Relaxed structures: amorphous Si53B40O7 at 2.314 g/cm³

A learned potential made each cell by melting and quenching, and DFT then relaxed it at 0 K.

A cell of the glass, at a fixed density (40 B, 7 O and 53 Si atoms), relaxed in r2SCAN+rVV10:
100
Lattice="11.3414 0 0 0 11.3414 0 0 0 11.3414" pbc="T T T"
B 7.676 1.821 0.177
B 3.533 4.231 0.184
B 1.841 5.138 0.165
Si 3.971 0.241 0.338
B 8.487 4.609 0.33
Si 5.563 8.766 0.404
B 4.042 5.811 0.523
B 2.542 6.94 0.597
Si 10.88 0.517 0.693
B 1.218 1.884 0.664
B 9.321 1.89 0.941
B 9.799 3.612 1.038
Si 4.41 2.512 1.11
Si 0.515 3.889 1.125
B 6.514 2.659 1.303
B 7.029 4.374 1.44
B 2.49 10.487 1.387
Si 9.463 10.084 1.475
B 1.409 0.471 1.787
Si 1.945 8.5 1.818
Si 10.553 8.04 1.885
B 7.844 1.628 1.984
Si 5.332 5.434 1.964
B 8.677 4.464 2.129
Si 2.378 2.275 2.267
B 9.155 2.742 2.49
Si 6.153 9.445 2.613
B 7.46 3.233 2.766
Si 7.898 11.133 2.907
Si 9.259 6.204 3.016
Si 3.9 10.123 3.01
O 7.829 7.04 3.124
Si 0.566 4.245 3.413
Si 0.972 0.863 3.747
Si 4.254 4.075 3.756
B 7.231 8.091 3.751
Si 4.65 6.492 3.916
Si 0.531 8.137 3.926
Si 10.495 2.455 3.955
Si 2.999 8.166 4.02
Si 2.222 3.144 4.514
Si 6.318 3.374 4.595
Si 11.111 6.026 4.59
Si 4.022 0.077 4.986
O 7.669 8.385 4.994
Si 8.961 11.06 5.145
Si 10.888 9.618 5.508
Si 5.253 5.233 5.716
Si 5.241 1.782 6.011
Si 1.353 11.233 6
Si 10.041 1.664 6.069
B 7.391 9.091 6.142
Si 2.528 8.854 6.214
O 7.875 10.373 6.264
B 1.947 2.278 6.364
Si 1.021 5.249 6.493
B 3.36 10.552 6.624
B 0.569 1.506 7.046
B 3.507 2.501 6.965
Si 3.349 4.543 7.064
O 6.713 8.423 7.092
Si 1.253 7.369 7.445
Si 10.4 8.154 7.447
Si 8.465 2.642 7.504
B 7.904 4.57 7.842
Si 6.514 1.245 8.108
B 4.061 10.982 8.084
Si 9.332 6.057 8.18
O 6.7 4.696 8.463
Si 11.203 4.724 8.499
O 4.768 7.505 8.517
Si 6.051 8.553 8.591
B 0.392 1.487 8.782
Si 3.705 1.63 8.782
B 3.08 5.37 8.923
B 5.4 10.407 8.967
O 5.396 2.325 9.113
B 2.13 6.847 9.134
Si 10.087 2.72 9.216
B 3.92 6.922 9.456
Si 10.451 9.288 9.47
Si 5.902 3.937 9.715
B 1.419 5.336 9.667
B 3.94 10.952 9.716
Si 0.363 11.143 9.915
Si 1.829 2.265 10.062
B 4.25 4.993 10.145
B 2.57 4.155 10.156
Si 7.109 0.249 10.313
B 2.681 7.905 10.422
Si 8.898 6.259 10.546
Si 7.306 7.941 10.462
Si 2.342 9.976 10.523
Si 8.564 9.843 10.615
B 1.327 6.716 10.722
B 5.399 10.587 10.732
B 8.954 3.005 10.951
Si 10.86 7.489 10.96
B 7.187 3.497 11.181
B 4.087 7.416 11.292

A cell of the glass, at a fixed density (40 B, 7 O and 53 Si atoms), relaxed in r2SCAN+rVV10:
100
Lattice="11.3414 0 0 0 11.3414 0 0 0 11.3414" pbc="T T T"
Si 9.638 0.626 0.108
Si 10.897 4.944 0.158
Si 7.364 1.393 0.474
Si 3.518 8.813 0.531
Si 4.177 4.868 0.59
Si 9.441 9.69 0.68
Si 1.578 10.063 0.997
Si 2.743 6.693 1.144
B 11.128 1.612 1.19
Si 0.399 6.806 1.216
B 1.151 0.653 1.332
B 1.344 2.41 1.313
Si 5.661 9.16 1.368
B 9.713 2.3 1.749
B 11.201 3.28 1.69
B 8.053 2.752 1.899
Si 8.041 4.772 2.014
Si 6.27 11.303 2.055
Si 4.254 1.097 2.443
B 2.297 1.441 2.372
B 4.756 4.724 2.525
B 6.259 5.131 2.975
B 11.08 6.161 3.04
Si 9.952 9.92 2.991
B 8.682 1.683 3.086
B 11.157 4.36 3.067
Si 3.059 5.605 3.22
B 9.592 5.178 3.263
Si 1.006 9.853 3.269
B 7.169 2.303 3.38
B 2.344 0.15 3.542
Si 5.156 2.978 3.458
Si 5.307 8.546 3.584
B 7.488 0.476 3.702
B 1.112 5.271 3.657
B 9.16 0.235 3.782
Si 4.173 10.655 4.04
B 2.036 1.725 4.224
B 9.92 6.667 4.342
O 0.529 1.907 4.487
Si 8.955 8.432 4.517
Si 3.554 7.362 4.6
B 0.311 6.489 4.697
B 6.923 8.218 4.684
B 6.596 2.946 4.941
Si 7.031 5.058 4.866
B 8.989 5.309 4.888
Si 1.386 8.159 4.932
B 10.139 4.081 5.046
Si 10.435 0.871 5.095
B 0.457 4.688 5.139
B 3.087 2.67 5.185
B 8.166 11.322 5.302
B 0.065 2.952 5.412
B 4.753 3.021 5.492
B 10.416 5.71 5.765
Si 6.818 9.84 5.858
B 8.829 9.792 6.141
Si 7.834 1.818 6.235
B 9.902 2.566 6.206
Si 4.835 10.944 6.205
Si 6.631 7.07 6.344
Si 1.763 3.642 6.421
Si 5.413 4.581 6.614
Si 4.351 7.339 6.777
Si 11.307 11.098 6.934
Si 4.963 1.735 7.065
B 0.136 2.461 7.089
Si 1.312 9.164 7.078
Si 3.62 9.417 7.421
Si 9.52 6.145 7.513
B 7.874 9.037 7.533
B 6.744 2.013 7.942
B 7.929 7.314 7.891
O 3.637 1.768 8.064
B 10.131 2.529 8.095
Si 3.972 5.629 8.239
Si 9.642 9.782 8.153
B 0.361 1.314 8.303
Si 6.773 3.938 8.44
Si 1.832 4.718 8.525
Si 9.187 4.119 8.933
Si 11.305 8.215 8.892
Si 9.747 0.762 9.103
O 1.389 1.13 9.228
Si 7.325 10.016 9.216
Si 11.205 5.785 9.253
Si 3.003 1.145 9.413
B 3.67 9.741 9.357
Si 7.282 0.993 9.495
Si 7.391 6.809 9.828
O 3.516 11.002 9.836
O 1.898 3.768 9.861
Si 5.539 5.326 9.99
O 3.713 8.686 10.202
O 3.523 1.984 10.685
Si 8.645 5.225 11.063
Si 0.029 8.685 11.245
Si 7.408 8.724 11.189
Si 2.604 3.228 11.271

A cell of the glass, at a fixed density (40 B, 7 O and 53 Si atoms), relaxed in r2SCAN+rVV10:
100
Lattice="11.3414 0 0 0 11.3414 0 0 0 11.3414" pbc="T T T"
B 10.619 4.367 0.104
Si 10.226 10.198 0.256
Si 6.701 4.123 0.41
B 2.788 10.453 0.364
B 11.011 2.702 0.506
B 2.165 4.755 0.488
Si 4.2 7.395 0.488
Si 1.696 1.939 0.562
Si 8.87 5.242 0.726
B 4.452 10.461 0.948
Si 8.071 10.777 0.997
B 0.161 8.912 1.198
B 7.982 1.495 1.314
B 0.618 4.251 1.283
B 3.031 5.921 1.33
B 3.335 9.165 1.36
B 1.917 0.154 1.479
Si 4.794 0.97 1.648
B 1.653 9.754 1.636
Si 10.012 1.472 1.677
B 2.135 3.527 1.674
B 4.978 9.032 1.736
Si 5.592 4.861 2.457
O 2.649 6.311 2.562
Si 7.899 4.107 2.848
B 8.5 2.21 2.859
Si 9.021 6.291 2.919
Si 10.769 8 2.867
B 5.994 8.718 3.017
B 1.518 10.929 2.999
Si 6.734 1.091 3.063
B 1.037 4.186 3.065
Si 3.002 1.137 3.196
Si 7.432 10.131 3.198
B 2.655 3.146 3.299
Si 6.75 6.864 3.253
B 1.586 6.073 3.44
Si 11 0.167 3.472
Si 2.179 8.987 3.508
B 9.984 2.01 3.689
B 4.236 3.927 3.741
B 10.945 3.364 3.968
Si 9.572 9.722 4.045
B 0.917 7.507 4.112
Si 5.973 3.083 4.322
Si 4.422 8.984 4.342
B 1.225 3.048 4.4
B 0.045 1.836 4.764
Si 9.736 4.813 4.894
Si 3.718 11.121 5.024
Si 1.353 4.881 5.239
Si 3.739 5.184 5.242
Si 6.778 6.471 5.529
B 0.334 7.441 5.719
O 4.777 0.758 5.931
Si 7.462 4.24 5.859
Si 4.604 7.242 6.021
B 11.149 5.823 6.127
Si 9.906 9.09 6.273
Si 0.708 1.058 6.537
Si 1.963 10.248 6.529
B 5.847 0.323 6.641
O 6.108 10.305 6.693
B 0.563 8.765 6.861
Si 8.199 7.593 7.004
Si 3.372 4.028 7.197
O 6.721 1.174 7.287
B 6.886 9.83 7.718
Si 10.943 10.659 7.685
O 7.096 8.515 7.874
Si 2.185 2.179 8.054
Si 10.857 5.597 8.128
B 7.657 0.645 8.173
Si 7.269 4.053 8.267
Si 4.311 7.591 8.418
Si 3.316 9.86 8.437
Si 8.601 5.913 8.531
O 8.739 1.296 8.625
Si 0.108 7.795 8.609
O 7.504 10.683 8.583
Si 3.353 5.412 9.048
Si 3.628 0.658 9.366
Si 8.625 2.635 9.639
B 1.152 3.095 9.573
Si 5.305 4.152 9.695
B 0.166 4.596 9.781
Si 0.261 11.23 9.967
Si 9.79 8.493 10.08
B 2.215 10.585 10.084
B 10.566 3.119 10.164
B 1.864 4.633 10.164
Si 5.918 7.803 10.262
B 0.364 1.848 10.42
Si 8.122 6.917 10.562
Si 2.471 8.609 10.578
Si 5.283 1.935 10.771
Si 0.485 7.465 11.091
B 7.344 2.244 11.235
B 0.708 5.465 11.241
Si 6.105 9.865 11.325

A cell of the glass, at a fixed density (40 B, 7 O and 53 Si atoms), relaxed in r2SCAN+rVV10:
100
Lattice="11.3414 0 0 0 11.3414 0 0 0 11.3414" pbc="T T T"
Si 1.901 1.036 0.19
B 10.739 5.608 0.231
O 4.71 7.638 0.169
Si 1.352 5.018 0.296
Si 8.555 5.056 0.34
Si 4.156 6.099 0.406
O 2.346 6.571 0.461
B 6.23 10.159 0.522
Si 10.171 10.204 0.592
O 2.13 9.336 0.701
B 3.708 0.439 0.811
B 5.612 0.565 0.766
B 10.401 7.264 0.848
B 4.854 8.918 0.773
B 7.724 3.371 1.029
B 3.445 9.989 1.044
B 8.596 7.028 1.376
O 0.163 7.941 1.419
B 8.861 2.119 1.473
Si 1.775 7.815 1.48
B 9.801 5.899 1.687
B 4.568 1.527 1.919
B 6.018 9.137 2.116
B 6.623 10.754 2.063
Si 0.951 1.921 2.179
B 4.674 5.164 2.212
Si 1.74 4.083 2.442
Si 6.504 4.108 2.381
B 10.262 1.97 2.47
B 4.228 9.228 2.5
B 4.678 3.148 2.65
Si 8.026 0.663 2.687
Si 7.163 7.603 2.724
Si 10.425 11.19 2.698
B 5.699 0.651 2.811
Si 3.555 11.195 2.787
B 3.497 4.302 3.292
B 5.993 5.951 3.255
B 5.372 10.304 3.255
Si 3.012 7.768 3.427
Si 10.014 5.62 3.681
B 4.088 5.972 3.692
B 6.641 1.466 4.021
B 10.291 2.658 4.014
B 5.962 3.001 4.015
Si 1.966 0.853 4.105
Si 0.302 4.15 4.241
B 4.229 3.015 4.379
B 6.699 4.582 4.373
Si 0.328 10.562 4.613
Si 8.246 8.555 4.731
Si 9.267 10.659 4.773
Si 1.117 8.386 4.906
Si 5.391 0.005 5.002
Si 8.552 4.406 5.04
B 3.81 4.65 5.033
B 3.654 1.494 5.099
Si 10.253 7.349 5.226
Si 5.438 5.915 5.263
B 9.369 2.548 5.402
B 5.395 3.876 5.415
Si 7.984 1.174 5.49
Si 6.497 9.37 6.237
Si 0.516 4.654 6.541
Si 2.775 4.476 6.825
Si 3.138 2.133 6.921
Si 10.616 2.677 6.956
Si 5.509 7.399 7.088
Si 1.452 8.122 7.207
Si 8.013 4.705 7.302
Si 5.933 3.512 7.356
Si 10.956 6.646 7.447
Si 6.992 1.246 7.683
Si 1.079 1.29 7.711
O 1.067 11.005 7.653
Si 3.296 6.918 7.838
B 1.723 9.911 8.347
Si 6.631 10.362 8.351
O 3.158 10.085 8.477
Si 4.546 1.742 8.729
B 3.376 5.207 8.744
Si 9.462 3.78 8.839
Si 6.693 6.075 8.784
B 5.153 4.699 8.879
Si 4.438 10.746 9.229
Si 10.693 1.9 9.532
Si 7.907 2.139 9.59
O 1.063 9.606 9.607
Si 9.978 5.896 9.693
Si 1.577 2.503 9.788
B 4.848 3.21 10.099
B 2.475 4.275 10.058
B 4.143 4.761 10.231
B 8.03 6.49 10.275
Si 7.75 10.164 10.476
Si 8.953 8.173 10.974
Si 0.968 10.303 11.045
Si 9.171 0.817 11.139
B 4.635 10.53 11.225
Si 6.273 2.393 11.264

A cell of the glass, at a fixed density (40 B, 7 O and 53 Si atoms), relaxed in r2SCAN+rVV10:
100
Lattice="11.3414 0 0 0 11.3414 0 0 0 11.3414" pbc="T T T"
B 6.988 2.917 0.038
B 10.213 8.452 0.025
Si 8.24 9.179 0.098
B 4.762 6.876 0.302
B 6.083 5.768 0.44
Si 10.654 0.878 0.629
Si 11.224 3.272 0.741
B 8.746 11.099 0.791
B 5.997 3.997 1.024
Si 2.861 6.261 0.999
O 11.067 8.832 1.105
B 9.892 4.878 1.246
Si 2.008 2.193 1.647
Si 8.143 3.664 1.641
B 6.785 5.31 1.862
Si 5.903 0.177 2.026
Si 4.679 7.894 2.036
Si 6.853 8.989 2.001
Si 10.471 10.111 1.954
Si 4.377 3.189 2.151
Si 3.927 10.094 2.192
B 7.893 10.787 2.254
Si 3.183 5.03 2.971
Si 10.46 5.523 3.099
B 8.57 2.924 3.548
Si 5.56 1.801 3.755
Si 0.869 2.275 3.774
Si 6.733 5.704 3.803
B 10.371 9.688 3.904
Si 1.157 4.636 3.958
Si 4.557 6.573 4.005
Si 9.867 7.669 4.022
Si 7.514 7.87 3.978
Si 8.664 10.852 4.119
B 10.186 2.497 4.333
B 9.544 4.188 4.316
Si 2.91 10.183 4.362
B 8.773 1.45 4.602
B 7.793 4.201 4.612
B 7.292 2.485 4.688
Si 0.526 10.057 5.227
Si 4.323 0.55 5.284
Si 3.524 8.142 5.48
Si 7.152 9.645 5.616
Si 2.303 1.678 5.706
B 10.307 3.537 5.776
B 8.923 4.609 5.921
B 9.855 1.822 5.983
B 8.085 1.853 6.197
B 7.505 3.547 6.209
Si 0.709 4.337 6.244
Si 9.559 6.542 6.185
Si 1.401 8.197 6.538
B 5.6 11.062 6.644
Si 11.009 0.32 6.903
Si 5.112 9.049 6.942
B 9.084 3.132 6.971
O 6.407 3.977 7
Si 8.245 8.152 7.135
B 1.668 2.855 7.155
Si 0.254 6.333 7.36
Si 7.149 0.689 7.499
B 1.365 1.181 7.693
O 4.24 2.652 7.763
B 3.104 3.419 7.787
O 5.307 6.259 7.899
O 3.201 4.762 8.076
B 4.686 10.613 8.105
Si 2.678 11.003 8.114
Si 5.71 3.143 8.16
Si 6.599 7.173 8.42
B 9.932 10.714 8.384
O 6.529 1.854 8.596
B 8.846 9.386 8.562
Si 1.637 9.056 8.731
B 1.573 2.561 8.801
B 8.222 10.976 8.825
Si 9.369 3.075 9.021
Si 4.285 5.568 8.954
Si 5.588 9.139 9.341
B 2.203 1.196 9.486
O 5.345 4.2 9.48
Si 10.781 9.307 9.559
Si 0.311 5.962 9.747
B 7.486 9.666 9.662
Si 9.614 0.816 9.827
Si 0.198 3.639 9.774
Si 4.194 0.32 9.935
B 2.655 8.159 10.185
B 7.958 3.766 10.298
Si 7.602 6.009 10.34
B 3.575 6.677 10.39
B 6.309 4.361 10.642
B 4.349 8.217 10.57
B 7.811 11.158 10.61
B 1.811 6.803 10.804
Si 9.793 6.348 11.144
Si 6.284 1.018 11.181
Si 1.574 0.489 11.29
Si 3.146 9.968 11.314

A cell of the glass, at a fixed density (40 B, 7 O and 53 Si atoms), relaxed in r2SCAN+rVV10:
100
Lattice="11.3414 0 0 0 11.3414 0 0 0 11.3414" pbc="T T T"
B 1.834 8.513 0.009
Si 8.917 0.198 0.284
O 3.976 10.741 0.453
Si 1.324 2.524 0.693
B 4.787 6.107 0.716
B 0.886 5.732 0.765
B 4.988 7.915 0.829
Si 9.341 3.838 0.925
B 6.603 8.773 0.87
B 7.955 7.696 1.103
Si 5.423 2.223 1.249
B 10.89 6.744 1.174
B 1.203 7.459 1.15
Si 7.411 5.128 1.258
B 1.125 4.321 1.577
B 10.848 5.025 1.632
B 5.675 4.208 1.663
B 2.176 1.366 2.145
Si 1.192 10.767 2.065
Si 3.565 11.027 2.072
B 8.196 0.467 2.192
B 4.452 5.254 2.243
B 4.388 6.984 2.198
B 6.601 0.909 2.375
B 5.66 8.456 2.362
B 7.396 8.561 2.449
B 3.938 1.594 2.473
B 0.079 7.691 2.519
Si 8.519 2.443 2.766
B 10.336 6.277 2.785
Si 2.508 7.728 2.809
Si 2.71 4.405 2.862
Si 8.309 6.64 2.923
Si 10.829 9.53 3.142
Si 8.557 10.098 3.178
B 5.187 0.463 3.266
B 2.675 9.688 3.271
B 11.304 4.859 3.367
B 2.816 2.474 3.451
Si 6.209 3.296 3.531
Si 4.706 9.597 3.674
Si 0.935 1.511 3.839
B 0.258 6.534 3.918
B 4.62 1.996 4.093
Si 10.447 3.086 4.051
B 1.646 5.428 4.211
B 1.719 7.043 4.749
B 11.334 8.041 4.792
B 2.122 10.129 4.906
B 0.401 9.732 5.009
Si 6.203 4.93 5.163
Si 7.454 6.9 5.17
B 1.104 0.134 5.295
Si 4.748 0.172 5.368
Si 2.907 1.995 5.432
B 1.575 8.601 5.498
Si 8.727 10.209 5.531
O 9.932 2.939 5.63
Si 5.583 8.462 5.656
B 2.347 5.753 5.796
Si 9.612 7.978 5.954
B 2.798 0.04 6.075
Si 10.781 10.896 6.37
Si 4.345 4.99 6.481
B 2.126 7.31 6.506
Si 6.614 10.408 6.534
Si 2.283 3.909 6.604
Si 9.254 2.646 7.044
O 7.654 2.247 7.116
Si 3.907 7.835 7.305
Si 0.268 7.761 7.516
O 10.115 1.533 7.846
O 9.301 4.045 7.887
Si 2.872 0.042 8.12
B 6.82 2.668 8.152
O 5.578 2.145 8.28
Si 4.926 6.064 8.438
Si 11.223 9.946 8.475
Si 1.148 3.734 8.64
Si 6.509 9.582 8.739
Si 6.991 7.209 8.837
Si 4.16 9.563 8.833
B 8.428 4.366 8.894
Si 0.004 1.689 9.005
Si 0.109 5.878 8.992
Si 4.212 1.66 9.13
O 7.269 3.638 9.059
B 1.183 11.334 9.243
Si 9.109 6.149 9.553
Si 2.823 3.275 10.225
Si 3.757 5.427 10.428
Si 1.774 6.697 10.509
Si 10.107 9.729 10.601
Si 6.956 10.448 10.876
Si 5.151 0.563 10.983
Si 0.976 10.303 11.023
Si 10.371 2.055 11.095
Si 6.545 6.929 11.142
Si 3.697 9.02 11.05
Si 9.555 7.576 11.326
